Relaxed structures: Pnma Sb2S3(100) on P63mc GaN(11-20)

2 cells of Sb2S3(100) on 3 of GaN(11-20), with [010] along [1-101]; the film is strained by +3.1% and −3.5% in the plane and +0.8% along its normal. The learned potential PET-MAD placed the film on the substrate, for up to three pairs of terminations. DFT then relaxed up to 6 Å on each side of the interface, with the rest of the substrate held and the rest of the film rigid, and the same atoms of each slab alone.

The strained slab of Pnma Sb2S3(100) alone (48 S and 32 Sb atoms), relaxed in r2SCAN+rVV10:
80
Lattice="5.1828 5.512 0 -10.3655 5.512 0 0 0 35.84" pbc="T T F"
S -5.068 4.343 6.877
S -2.477 7.099 6.877
S -1.72 3.647 7.588
Sb -7.584 4.141 7.592
S 0.871 6.403 7.589
Sb -4.992 6.897 7.595
S -7.601 6.792 8.734
S -5.009 9.549 8.733
Sb -3.875 3.074 8.751
Sb -1.283 5.83 8.751
Sb -0.092 1.559 9.651
Sb 2.5 4.314 9.652
S -4.308 6.269 9.846
S -1.719 9.027 9.844
S 0.218 3.857 10.687
S 2.809 6.614 10.687
Sb -6.862 6.087 10.973
Sb -4.271 8.843 10.973
S -9.452 5.969 11.65
S -6.861 8.725 11.652
S -4.232 3.195 12.672
S -1.64 5.951 12.672
Sb -1.668 3.348 13.338
Sb 0.923 6.104 13.338
S -4.892 6.612 13.586
S -2.301 9.368 13.586
S 0.889 3.467 14.461
S 3.481 6.223 14.461
Sb -5.252 4.356 14.673
Sb -2.66 7.112 14.673
Sb -9.21 5.899 15.387
Sb -6.619 8.655 15.387
S -2.398 4.041 15.6
S 0.193 6.797 15.6
S -6.985 6.41 16.486
S -4.394 9.166 16.486
Sb -2.431 1.395 16.729
Sb 0.16 4.151 16.729
S 0.135 1.549 17.391
S 2.727 4.305 17.391
S -5.046 4.307 18.429
S -2.454 7.063 18.429
Sb -7.614 4.146 19.1
Sb -5.022 6.902 19.1
S -1.802 3.644 19.343
S 0.79 6.401 19.343
S -7.575 6.788 20.24
S -4.983 9.544 20.24
Sb -4.032 3.144 20.434
Sb -1.441 5.9 20.434
Sb -0.071 1.606 21.166
Sb 2.521 4.362 21.166
S -4.301 6.221 21.369
S -1.71 8.977 21.369
S 0.293 3.856 22.259
S 2.884 6.612 22.259
Sb -6.862 6.098 22.507
Sb -4.271 8.854 22.507
S -9.423 5.954 23.173
S -6.832 8.71 23.173
S -4.268 3.212 24.173
S -1.677 5.968 24.173
Sb -1.694 3.329 24.869
Sb 0.897 6.085 24.869
S -4.959 6.628 25.166
S -2.368 9.384 25.166
S 0.858 3.529 25.99
S 3.449 6.285 25.99
Sb -5.256 4.308 26.183
Sb -2.665 7.064 26.183
S -2.437 4.063 27.099
Sb -9.074 5.834 27.088
S 0.155 6.819 27.099
Sb -6.483 8.59 27.088
Sb -2.418 1.405 28.244
Sb 0.173 4.161 28.244
S -6.935 6.417 28.259
S -4.344 9.172 28.259
S 0.091 1.611 28.958
S 2.682 4.367 28.958
